Relaxed structures: Pnma CsPbBr3(010) on Fm-3m BaO(100)

2 cells of CsPbBr3(010) on 9 of BaO(100), with [10-1] along [011]; the film is strained by +4.2% and −1.8% in the plane and −0.8% along its normal. The learned potential PET-MAD placed the film on the substrate, for up to three pairs of terminations. DFT then relaxed up to 6 Å on each side of the interface, with the rest of the substrate held and the rest of the film rigid, and the same atoms of each slab alone.

The interface (63 Ba, 48 Br, 16 Cs, 63 O and 16 Pb atoms), relaxed in r2SCAN+rVV10:
206
Lattice="11.702 0 0 0 11.702 0 0 0 53.76" pbc="T T F"
Ba -0.001 3.9 6.681
Ba 3.9 3.9 6.681
Ba 7.801 3.9 6.681
Ba -0.001 7.8 6.681
Ba 3.9 7.8 6.681
Ba 7.801 7.8 6.681
Ba -0.001 11.701 6.681
Ba 3.9 11.701 6.681
Ba 7.801 11.701 6.681
O 1.946 1.942 6.819
O 5.846 1.942 6.819
O 9.747 1.942 6.819
O 1.946 5.843 6.819
O 5.846 5.843 6.819
O 9.747 5.843 6.819
O 1.946 9.743 6.819
O 5.846 9.743 6.819
O 9.747 9.743 6.819
O 3.893 0.004 9.353
O 7.794 0.004 9.353
O 11.695 0.004 9.353
Ba 1.953 1.954 9.411
Ba 5.854 1.954 9.411
Ba 9.755 1.954 9.411
O 3.893 3.905 9.353
O 7.794 3.905 9.353
O 11.695 3.905 9.353
Ba 1.953 5.855 9.411
Ba 5.854 5.855 9.411
Ba 9.755 5.855 9.411
O 3.893 7.806 9.353
O 7.794 7.806 9.353
O 11.695 7.806 9.353
Ba 1.953 9.755 9.411
Ba 5.854 9.755 9.411
Ba 9.755 9.755 9.411
Ba 0 0 12.191
Ba 3.901 0 12.191
Ba 7.801 0 12.191
O 1.95 1.95 12.191
O 5.851 1.95 12.191
O 9.752 1.95 12.191
Ba 0 3.901 12.191
Ba 3.901 3.901 12.191
Ba 7.801 3.901 12.191
O 1.95 5.851 12.191
O 5.851 5.851 12.191
O 9.752 5.851 12.191
Ba 0 7.801 12.191
Ba 3.901 7.801 12.191
Ba 7.801 7.801 12.191
O 1.95 9.752 12.191
O 5.851 9.752 12.191
O 9.752 9.752 12.191
O 0 0 14.949
O 3.901 0 14.949
O 7.801 0 14.949
Ba 1.95 1.95 14.949
Ba 5.851 1.95 14.949
Ba 9.752 1.95 14.949
O 0 3.901 14.949
O 3.901 3.901 14.949
O 7.801 3.901 14.949
Ba 1.95 5.851 14.949
Ba 5.851 5.851 14.949
Ba 9.752 5.851 14.949
O 0 7.801 14.949
O 3.901 7.801 14.949
O 7.801 7.801 14.949
Ba 1.95 9.752 14.949
Ba 5.851 9.752 14.949
Ba 9.752 9.752 14.949
Ba 0 0 17.707
Ba 3.901 0 17.707
Ba 7.801 0 17.707
O 1.95 1.95 17.707
O 5.851 1.95 17.707
O 9.752 1.95 17.707
Ba 0 3.901 17.707
Ba 3.901 3.901 17.707
Ba 7.801 3.901 17.707
O 1.95 5.851 17.707
O 5.851 5.851 17.707
O 9.752 5.851 17.707
Ba 0 7.801 17.707
Ba 3.901 7.801 17.707
Ba 7.801 7.801 17.707
O 1.95 9.752 17.707
O 5.851 9.752 17.707
O 9.752 9.752 17.707
Ba 9.745 5.838 20.419
Ba 1.916 5.855 20.449
Ba 5.827 5.859 20.4
O 7.806 0.007 20.478
Ba 5.828 1.931 20.494
Ba 9.763 1.924 20.492
O 3.874 3.847 20.514
O 7.784 3.909 20.54
O 7.794 7.796 20.536
O 3.909 7.871 20.507
Ba 5.841 9.795 20.488
Ba 9.793 9.771 20.482
Ba 1.931 1.937 20.56
O 0.006 3.855 20.581
O 0.014 7.837 20.556
Ba 1.956 9.751 20.587
O 0.109 11.694 20.616
O 3.792 0.009 20.756
O 5.892 5.854 22.945
O 9.729 5.858 22.95
O 2.105 5.961 22.897
O 5.897 1.916 23.039
O 9.798 1.912 23.038
O 5.873 9.808 23.04
O 9.767 9.792 23.016
Ba 7.814 7.769 23.142
Ba 7.839 0.002 23.215
Ba 3.922 4.049 23.206
Ba 7.725 3.96 23.188
Ba 4.038 7.72 23.239
Ba 11.503 3.955 23.317
Ba 11.624 7.648 23.293
Ba 4.169 0.023 23.556
Ba 11.497 11.67 23.595
O 1.917 2.188 23.901
O 1.971 9.565 23.874
Pb 1.912 2.673 26.047
Pb 1.985 8.976 25.991
Br 0.981 5.728 26.088
Br 4.9 3.563 26.371
Br 10.826 9.588 26.359
Br 6.85 11.609 26.439
Br 10.675 2.009 26.554
Br 8.352 5.769 26.595
Pb 7.7 2.738 26.674
Br 5.031 8.132 26.684
Pb 7.869 8.758 26.662
Br 2.748 11.637 26.856
Cs 11.05 5.606 29.35
Br 7.249 2.559 29.389
Cs 4.641 5.597 29.398
Br 8.286 9.15 29.367
Cs 11.493 11.527 29.438
Br 2.041 3.11 29.461
Br 1.779 8.416 29.455
Cs 5.032 11.06 29.563
Br 10.692 2.277 31.952
Br 8.4 5.828 31.956
Br 4.841 8.128 31.952
Br 2.549 11.679 31.956
Pb 1.921 2.903 32.363
Pb 7.767 2.9 32.365
Pb 1.916 8.751 32.365
Pb 7.772 8.754 32.363
Br 4.852 3.546 32.768
Br 1.289 5.822 32.768
Br 10.703 9.397 32.768
Br 7.14 11.673 32.768
Cs 10.217 0.246 35.279
Cs 4.57 0.449 35.276
Br 1.494 2.441 35.278
Br 8.249 3.302 35.28
Cs 4.366 6.097 35.279
Cs 10.421 6.3 35.276
Br 7.345 8.291 35.278
Br 2.398 9.153 35.28
Br 4.856 3.538 37.785
Br 1.291 5.819 37.791
Br 10.707 9.389 37.785
Br 7.142 11.67 37.791
Pb 1.923 2.898 38.196
Pb 7.772 2.897 38.194
Pb 1.921 8.748 38.194
Pb 7.774 8.749 38.196
Br 10.693 2.273 38.602
Br 8.404 5.823 38.6
Br 4.842 8.124 38.602
Br 2.553 11.674 38.6
Br 7.296 2.499 41.109
Br 2.352 3.364 41.109
Cs 10.97 5.357 41.108
Cs 5.328 5.562 41.107
Br 1.445 8.35 41.109
Br 8.203 9.215 41.109
Cs 5.119 11.208 41.108
Cs 11.179 11.413 41.107
Br 10.719 2.339 43.624
Br 8.339 5.808 43.618
Br 4.868 8.19 43.624
Br 2.488 11.659 43.618
Pb 1.928 2.885 44.118
Pb 7.788 2.901 44.121
Pb 7.779 8.736 44.118
Pb 1.937 8.752 44.121
Br 1.413 5.809 44.444
Br 7.264 11.66 44.444
Br 4.867 3.411 44.464
Br 10.718 9.262 44.464
Cs 4.507 0.223 46.667
Cs 10.452 0.321 46.678
Cs 10.358 6.074 46.667
Cs 4.601 6.172 46.678
Br 1.659 2.527 47.012
Br 8.141 3.157 47.018
Br 7.51 8.378 47.012
Br 2.29 9.008 47.018

The strained slab of Pnma CsPbBr3(010) alone (48 Br, 16 Cs and 16 Pb atoms), relaxed in r2SCAN+rVV10:
80
Lattice="11.702 0 0 0 11.702 0 0 0 34.56" pbc="T T F"
Br 4.917 3.374 6.966
Br 1.472 5.771 6.968
Br 10.763 9.227 6.959
Br 7.319 11.615 6.963
Pb 7.814 2.828 7.163
Pb 2.01 2.876 7.161
Pb 1.963 8.68 7.162
Pb 7.859 8.728 7.158
Br 10.762 2.528 7.729
Br 8.162 5.772 7.737
Br 4.903 8.373 7.731
Br 2.311 11.628 7.737
Br 7.405 2.491 9.966
Br 2.342 3.29 9.964
Cs 10.959 5.475 9.969
Cs 5.223 5.582 9.971
Br 1.547 8.354 9.965
Br 8.193 9.133 9.962
Cs 5.107 11.319 9.969
Cs 11.067 11.436 9.968
Br 10.705 2.286 12.535
Br 8.413 5.837 12.539
Br 4.854 8.137 12.535
Br 2.562 11.688 12.539
Pb 1.934 2.912 12.946
Pb 7.781 2.909 12.949
Pb 1.93 8.76 12.949
Pb 7.785 8.763 12.946
Br 4.865 3.555 13.351
Br 1.302 5.831 13.352
Br 10.716 9.406 13.351
Br 7.153 11.682 13.352
Cs 10.231 0.255 15.862
Cs 4.584 0.458 15.86
Br 1.508 2.45 15.861
Br 8.262 3.311 15.864
Cs 4.38 6.106 15.862
Cs 10.435 6.309 15.86
Br 7.359 8.301 15.861
Br 2.411 9.162 15.864
Br 4.869 3.547 18.368
Br 1.304 5.828 18.374
Br 10.72 9.398 18.368
Br 7.155 11.679 18.374
Pb 1.936 2.907 18.779
Pb 7.785 2.906 18.777
Pb 1.934 8.757 18.777
Pb 7.787 8.758 18.779
Br 10.706 2.282 19.185
Br 8.418 5.832 19.183
Br 4.855 8.133 19.185
Br 2.567 11.683 19.183
Br 7.309 2.508 21.692
Br 2.365 3.373 21.692
Cs 10.984 5.366 21.692
Cs 5.341 5.571 21.691
Br 1.458 8.359 21.692
Br 8.216 9.224 21.692
Cs 5.133 11.217 21.692
Cs 11.192 11.422 21.691
Br 10.733 2.348 24.208
Br 8.352 5.817 24.202
Br 4.882 8.199 24.208
Br 2.501 11.668 24.202
Pb 1.941 2.895 24.702
Pb 7.802 2.91 24.705
Pb 7.792 8.746 24.702
Pb 1.951 8.761 24.705
Br 4.88 3.42 25.048
Br 1.426 5.818 25.028
Br 10.732 9.271 25.048
Br 7.277 11.669 25.028
Cs 4.52 0.232 27.251
Cs 10.466 0.331 27.262
Cs 10.371 6.083 27.251
Cs 4.615 6.181 27.262
Br 1.672 2.536 27.595
Br 8.155 3.166 27.601
Br 7.523 8.387 27.595
Br 2.304 9.017 27.601

The interface (63 Ba, 48 Br, 16 Cs, 63 O and 16 Pb atoms), relaxed in r2SCAN+rVV10:
206
Lattice="11.702 0 0 0 11.702 0 0 0 53.76" pbc="T T F"
Ba -0.001 3.9 6.693
Ba 3.9 3.9 6.693
Ba 7.801 3.9 6.693
Ba -0.001 7.8 6.693
Ba 3.9 7.8 6.693
Ba 7.801 7.8 6.693
Ba -0.001 11.701 6.693
Ba 3.9 11.701 6.693
Ba 7.801 11.701 6.693
O 1.946 1.942 6.831
O 5.846 1.942 6.831
O 9.747 1.942 6.831
O 1.946 5.843 6.831
O 5.846 5.843 6.831
O 9.747 5.843 6.831
O 1.946 9.743 6.831
O 5.846 9.743 6.831
O 9.747 9.743 6.831
O 3.893 0.004 9.365
O 7.794 0.004 9.365
O 11.695 0.004 9.365
Ba 1.953 1.954 9.423
Ba 5.854 1.954 9.423
Ba 9.755 1.954 9.423
O 3.893 3.905 9.365
O 7.794 3.905 9.365
O 11.695 3.905 9.365
Ba 1.953 5.855 9.423
Ba 5.854 5.855 9.423
Ba 9.755 5.855 9.423
O 3.893 7.806 9.365
O 7.794 7.806 9.365
O 11.695 7.806 9.365
Ba 1.953 9.755 9.423
Ba 5.854 9.755 9.423
Ba 9.755 9.755 9.423
Ba 0 0 12.203
Ba 3.901 0 12.203
Ba 7.801 0 12.203
O 1.95 1.95 12.203
O 5.851 1.95 12.203
O 9.752 1.95 12.203
Ba 0 3.901 12.203
Ba 3.901 3.901 12.203
Ba 7.801 3.901 12.203
O 1.95 5.851 12.203
O 5.851 5.851 12.203
O 9.752 5.851 12.203
Ba 0 7.801 12.203
Ba 3.901 7.801 12.203
Ba 7.801 7.801 12.203
O 1.95 9.752 12.203
O 5.851 9.752 12.203
O 9.752 9.752 12.203
O 0 0 14.961
O 3.901 0 14.961
O 7.801 0 14.961
Ba 1.95 1.95 14.961
Ba 5.851 1.95 14.961
Ba 9.752 1.95 14.961
O 0 3.901 14.961
O 3.901 3.901 14.961
O 7.801 3.901 14.961
Ba 1.95 5.851 14.961
Ba 5.851 5.851 14.961
Ba 9.752 5.851 14.961
O 0 7.801 14.961
O 3.901 7.801 14.961
O 7.801 7.801 14.961
Ba 1.95 9.752 14.961
Ba 5.851 9.752 14.961
Ba 9.752 9.752 14.961
Ba 0 0 17.719
Ba 3.901 0 17.719
Ba 7.801 0 17.719
O 1.95 1.95 17.719
O 5.851 1.95 17.719
O 9.752 1.95 17.719
Ba 0 3.901 17.719
Ba 3.901 3.901 17.719
Ba 7.801 3.901 17.719
O 1.95 5.851 17.719
O 5.851 5.851 17.719
O 9.752 5.851 17.719
Ba 0 7.801 17.719
Ba 3.901 7.801 17.719
Ba 7.801 7.801 17.719
O 1.95 9.752 17.719
O 5.851 9.752 17.719
O 9.752 9.752 17.719
Ba 9.742 5.832 20.425
Ba 9.749 1.942 20.495
Ba 1.97 5.843 20.485
Ba 5.833 5.849 20.497
O 0.004 7.804 20.516
Ba 1.969 9.764 20.497
Ba 5.848 9.75 20.527
Ba 9.745 9.767 20.45
O 0.014 0.009 20.591
O 3.909 0.024 20.613
O 7.785 0.002 20.598
Ba 1.952 1.949 20.574
Ba 5.856 1.95 20.569
O 0.019 3.885 20.58
O 3.899 3.869 20.624
O 7.782 3.893 20.56
O 3.9 7.81 20.595
O 7.798 7.8 20.552
O 9.78 5.865 22.96
O 9.752 9.722 23.007
O 9.747 1.979 23.056
O 1.914 5.869 23.056
O 5.863 5.878 23.071
Ba 11.674 7.79 23.094
O 1.904 9.722 23.084
Ba 7.836 3.943 23.223
Ba 11.648 3.95 23.208
Ba 7.843 7.767 23.168
O 5.887 9.717 23.15
Ba 11.666 11.653 23.249
O 1.93 1.955 23.335
O 5.882 1.955 23.32
Ba 3.897 3.957 23.307
Ba 3.883 7.796 23.27
Ba 3.915 11.679 23.298
Ba 7.863 11.659 23.265
Br 8.79 5.175 26.403
Br 3.713 5.621 26.408
Br 9.793 11.601 26.398
Cs 1.237 1.986 26.514
Br 3.402 10.625 26.479
Cs 6.722 2.103 26.604
Cs 0.935 8.049 26.892
Cs 6.372 7.983 26.888
Br 0.563 4.778 28.834
Br 4.034 2.346 28.949
Br 9.758 8.24 28.974
Br 6.521 10.793 29.032
Pb 3.487 5.237 29.317
Pb 9.335 5.29 29.265
Pb 9.452 11.195 29.282
Pb 3.603 11.127 29.363
Br 0.675 11.586 29.721
Br 8.898 2.388 29.776
Br 6.41 5.727 29.827
Br 3.143 8.192 29.803
Cs 0.191 2.595 32.279
Cs 6.246 2.799 32.276
Br 3.169 4.79 32.278
Br 9.924 5.651 32.28
Cs 6.042 8.446 32.279
Cs 0.395 8.65 32.276
Br 9.02 10.641 32.278
Br 4.073 11.502 32.28
Br 0.68 0.036 34.785
Br 8.817 2.317 34.791
Br 6.531 5.887 34.785
Br 2.966 8.168 34.791
Pb 3.598 5.247 35.196
Pb 9.447 5.246 35.194
Pb 3.596 11.097 35.194
Pb 9.449 11.098 35.196
Br 4.229 2.322 35.6
Br 0.666 4.623 35.602
Br 10.08 8.173 35.6
Br 6.517 10.473 35.602
Cs 6.795 1.856 38.109
Cs 1.152 2.061 38.108
Br 8.971 4.848 38.109
Br 4.027 5.713 38.109
Cs 0.944 7.707 38.109
Cs 7.003 7.912 38.108
Br 3.12 10.699 38.109
Br 9.878 11.564 38.109
Br 4.224 2.326 40.615
Br 0.665 4.627 40.612
Br 10.075 8.177 40.615
Br 6.516 10.478 40.612
Pb 9.443 5.25 41.025
Pb 3.596 5.252 41.023
Pb 3.592 11.101 41.025
Pb 9.447 11.103 41.023
Br 0.676 0.045 41.428
Br 8.815 2.321 41.428
Br 6.527 5.896 41.428
Br 2.964 8.172 41.428
Cs 0.287 2.591 44.001
Cs 6.256 2.717 43.992
Br 3.18 4.874 44
Br 9.831 5.662 44.004
Cs 6.138 8.442 44.001
Cs 0.405 8.569 43.992
Br 9.031 10.725 44
Br 3.98 11.513 44.004
Br 9.046 2.379 46.232
Br 6.46 5.645 46.236
Br 3.195 8.23 46.232
Br 0.609 11.496 46.236
Pb 3.495 5.294 46.805
Pb 9.402 5.344 46.807
Pb 9.346 11.145 46.805
Pb 3.551 11.195 46.807
Br 4.042 2.388 46.997
Br 0.6 4.789 47.01
Br 9.893 8.239 46.997
Br 6.451 10.64 47.01

The strained slab of Pnma CsPbBr3(010) alone (48 Br, 16 Cs and 16 Pb atoms), relaxed in r2SCAN+rVV10:
80
Lattice="11.702 0 0 0 11.702 0 0 0 34.56" pbc="T T F"
Br 9.046 4.997 6.975
Br 3.827 5.621 6.971
Br 3.202 10.846 6.975
Br 9.688 11.479 6.973
Cs 0.871 1.975 7.382
Cs 6.854 2.111 7.379
Cs 6.709 7.823 7.384
Cs 1 7.966 7.379
Br 4.038 2.338 9.542
Br 0.641 4.794 9.536
Br 9.885 8.19 9.54
Br 6.494 10.646 9.536
Pb 3.572 5.258 9.875
Pb 9.421 5.256 9.877
Pb 3.573 11.106 9.877
Pb 9.426 11.111 9.875
Br 8.931 2.337 10.356
Br 6.49 5.748 10.363
Br 3.081 8.188 10.354
Br 0.643 11.6 10.361
Cs 0.183 2.597 12.867
Cs 6.238 2.8 12.865
Br 3.162 4.792 12.866
Br 9.917 5.653 12.869
Cs 6.034 8.448 12.867
Cs 0.387 8.651 12.865
Br 9.013 10.643 12.866
Br 4.066 11.504 12.869
Br 0.673 0.037 15.373
Br 8.81 2.319 15.379
Br 6.524 5.888 15.373
Br 2.959 8.17 15.379
Pb 3.591 5.249 15.784
Pb 9.44 5.248 15.783
Pb 3.589 11.099 15.783
Pb 9.441 11.1 15.784
Br 4.221 2.323 16.188
Br 0.659 4.624 16.191
Br 10.072 8.174 16.188
Br 6.51 10.475 16.191
Cs 6.787 1.857 18.697
Cs 1.145 2.062 18.696
Br 8.964 4.85 18.698
Br 4.02 5.715 18.698
Cs 0.936 7.708 18.697
Cs 6.996 7.913 18.696
Br 3.113 10.701 18.698
Br 9.871 11.566 18.698
Br 4.217 2.328 21.204
Br 0.658 4.628 21.2
Br 10.068 8.179 21.204
Br 6.509 10.479 21.2
Pb 3.589 5.254 21.611
Pb 9.435 5.251 21.613
Pb 3.584 11.102 21.613
Pb 9.44 11.105 21.611
Br 0.669 0.046 22.016
Br 8.808 2.322 22.017
Br 6.52 5.897 22.016
Br 2.957 8.173 22.017
Cs 0.28 2.593 24.589
Cs 6.248 2.719 24.58
Br 3.172 4.875 24.589
Br 9.824 5.663 24.593
Cs 6.131 8.444 24.589
Cs 0.397 8.57 24.58
Br 9.023 10.726 24.589
Br 3.973 11.514 24.593
Br 9.038 2.381 26.821
Br 6.453 5.646 26.825
Br 3.187 8.232 26.821
Br 0.602 11.497 26.825
Pb 3.487 5.296 27.393
Pb 9.395 5.345 27.395
Pb 9.338 11.147 27.393
Pb 3.544 11.196 27.395
Br 4.035 2.39 27.585
Br 0.593 4.791 27.598
Br 9.886 8.241 27.585
Br 6.444 10.642 27.598
